Relaxed surfaces of AgIr3O8 (Cmmm)

Miller indices refer to the conventional cell with roughly a = 6.5 Å, b = 6.4 Å, c = 6.4 Å. A slab's termination, or an adsorbate's site, needn't be the most stable one. Unless it was free, the lattice is the bulk crystal's, which may come from another functional.

A (100) slab (4 Ag, 12 Ir and 32 O atoms, net moment 1.3 μB), relaxed in r2SCAN:
48
Lattice="6.3927 0 0 0 6.397 0 0 0 26.6237" pbc="T T F"
O 0 0 7.213
O 0 3.199 7.223
Ag 3.196 0 8.238
Ir 0 1.615 8.388
O 1.908 1.72 8.378
O 4.485 1.72 8.378
O 1.908 4.677 8.378
O 4.485 4.677 8.378
Ir 0 4.782 8.388
Ir 3.196 3.199 8.582
O 0 0 9.538
O 0 3.199 9.667
O 3.196 3.199 10.499
O 3.196 0 10.563
Ag 0 0 11.612
Ir 3.196 1.584 11.73
O 1.306 1.735 11.693
O 5.087 1.735 11.693
Ir 0 3.199 11.67
O 1.306 4.662 11.693
O 5.087 4.662 11.693
Ir 3.196 4.813 11.73
O 3.196 0 12.91
O 3.196 3.199 12.963
O 0 0 13.714
O 0 3.199 13.661
Ir 0 1.584 14.893
O 1.891 1.735 14.93
O 4.502 1.735 14.93
O 1.891 4.662 14.93
O 4.502 4.662 14.93
Ir 0 4.813 14.893
Ag 3.196 0 15.012
Ir 3.196 3.199 14.954
O 0 0 16.06
O 0 3.199 16.125
O 3.196 3.199 16.956
O 3.196 0 17.086
Ir 0 3.199 18.041
Ir 3.196 1.615 18.236
O 1.288 1.72 18.246
O 5.104 1.72 18.246
O 1.288 4.677 18.246
O 5.104 4.677 18.246
Ir 3.196 4.782 18.236
Ag 0 0 18.386
O 3.196 0 19.411
O 3.196 3.199 19.4

A (201) slab (8 Ag, 24 Ir and 64 O atoms, net moment 2 μB), relaxed in r2SCAN:
96
Lattice="6.3927 0 0 0 14.3451 0 0 0 25.9728" pbc="T T F"
O 1.652 3.684 6.862
O 4.741 3.684 6.862
Ir 0 3.233 7.39
O 1.658 11.518 7.473
O 4.734 11.518 7.473
O 0 13.55 7.587
O 3.196 6.272 7.676
Ir 3.196 4.359 8.065
Ir 0 11.546 8.067
Ag 3.196 12.881 8.248
Ag 0 5.701 8.409
O 3.196 2.475 8.516
O 0 9.659 8.481
O 0 2.104 8.909
O 3.196 9.141 9.07
Ir 0 0.056 9.297
O 1.925 0.115 9.326
O 4.468 0.115 9.326
Ir 3.196 7.225 9.409
O 1.282 7.296 9.399
O 5.11 7.296 9.399
O 3.196 5.249 9.732
O 0 12.443 9.717
Ir 3.196 1.421 10.057
Ir 0 8.602 10.086
O 3.196 11.922 10.441
O 0 4.801 10.519
O 1.895 2.685 10.836
O 4.498 2.685 10.836
Ir 0 2.867 10.828
Ir 3.196 9.976 10.82
O 1.314 9.838 10.859
O 5.079 9.838 10.859
O 0 0.864 11.153
O 3.196 7.996 11.267
Ag 3.196 4.26 11.561
Ag 0 11.408 11.575
O 3.196 0.467 11.815
O 0 7.647 11.897
Ir 3.196 12.842 12.22
Ir 0 5.687 12.296
O 1.313 12.985 12.263
O 5.08 12.985 12.263
O 1.886 5.785 12.381
O 4.507 5.785 12.381
O 0 3.729 12.596
O 3.196 10.926 12.563
Ir 0 14.281 12.926
Ir 3.196 7.074 13.047
O 3.196 3.28 13.377
O 0 10.429 13.41
O 1.311 1.224 13.591
O 5.082 1.224 13.591
Ir 3.196 1.322 13.677
O 1.884 8.369 13.71
O 4.509 8.369 13.71
Ir 0 8.512 13.753
O 3.196 13.708 14.076
O 0 6.542 14.157
Ag 0 2.75 14.412
Ag 3.196 9.947 14.398
O 0 13.358 14.705
O 3.196 6.146 14.82
Ir 3.196 4.142 15.144
O 1.301 4.325 15.137
O 5.091 4.325 15.137
O 1.882 11.517 15.114
O 4.511 11.517 15.114
Ir 0 11.379 15.153
O 3.196 2.209 15.454
O 0 9.433 15.532
Ir 0 5.588 15.916
Ir 3.196 12.752 15.887
O 0 1.76 16.241
O 3.196 8.911 16.256
O 1.272 6.895 16.647
O 5.121 6.895 16.647
Ir 0 14.13 16.564
O 1.914 14.059 16.574
O 4.479 14.059 16.574
Ir 3.196 6.953 16.676
O 0 12.214 16.903
O 3.196 4.906 17.064
O 0 4.534 17.456
O 3.196 11.695 17.492
Ag 3.196 1.309 17.564
Ag 0 8.474 17.725
Ir 0 2.65 17.908
Ir 3.196 9.809 17.906
O 0 0.737 18.297
O 3.196 7.804 18.386
O 1.538 9.837 18.5
O 4.855 9.837 18.5
Ir 3.196 3.776 18.583
O 1.545 3.325 19.111
O 4.848 3.325 19.111

A (310) slab (6 Ag, 18 Ir and 48 O atoms, net moment 3.1 μB), relaxed in r2SCAN:
72
Lattice="6.397 0 0 0 10.1229 0 0 0 26.6915" pbc="T T F"
O 5.015 7.75 6.057
O 2.442 4.264 6.757
Ir 4.409 6.906 7.392
O 4.684 5.146 7.823
Ag 0.495 4.764 7.965
O 3.154 0.65 8.177
O 6.346 0.558 8.195
Ir 3.134 3.859 8.325
O 3.064 7.533 8.433
O 4.672 2.801 8.73
O 1.674 2.752 8.812
Ir 1.556 0.941 9.308
Ir 4.738 0.978 9.282
Ag 6.375 7.752 9.266
O 1.683 9.27 9.874
O 4.659 9.304 9.904
O 3.212 4.654 10.14
O 0.008 4.749 10.18
Ir 3.18 8.122 10.33
O 6.358 1.309 10.388
O 3.164 1.361 10.488
O 1.694 6.87 10.657
O 4.662 6.887 10.69
Ir 1.594 5.102 11.316
Ir 4.81 5.113 11.298
O 1.732 3.296 11.907
O 4.645 3.308 11.895
O 0.007 8.8 12.226
O 3.19 8.782 12.195
Ir 3.19 2.069 12.336
Ag 6.386 2.068 12.306
O 0.005 5.424 12.433
O 3.201 5.5 12.47
O 1.728 0.84 12.78
O 4.662 0.838 12.764
Ir 1.56 9.173 13.349
Ir 4.837 9.175 13.342
O 1.735 7.387 13.928
O 4.669 7.385 13.912
O 3.196 2.725 14.221
O 6.392 2.802 14.258
Ag 0.011 6.158 14.386
Ir 3.207 6.156 14.355
O 6.39 9.548 14.465
O 3.207 9.566 14.497
O 1.752 4.918 14.797
O 4.665 4.93 14.784
Ir 1.587 3.112 15.394
Ir 4.803 3.123 15.375
O 1.735 1.339 16.001
O 4.703 1.355 16.034
O 3.233 6.865 16.204
O 0.039 6.917 16.303
Ir 3.217 0.104 16.361
O 6.389 3.476 16.511
O 3.185 3.571 16.551
O 1.738 9.044 16.787
O 4.714 9.079 16.818
Ag 0.022 0.474 17.426
Ir 1.659 7.247 17.409
Ir 4.841 7.285 17.384
O 4.723 5.474 17.879
O 1.725 5.425 17.961
O 3.333 0.692 18.258
Ir 3.263 4.366 18.367
O 3.244 7.576 18.514
O 0.051 7.667 18.497
Ag 5.902 3.461 18.726
O 1.713 3.079 18.869
Ir 1.988 1.32 19.3
O 3.955 3.962 19.935
O 1.382 0.475 20.635
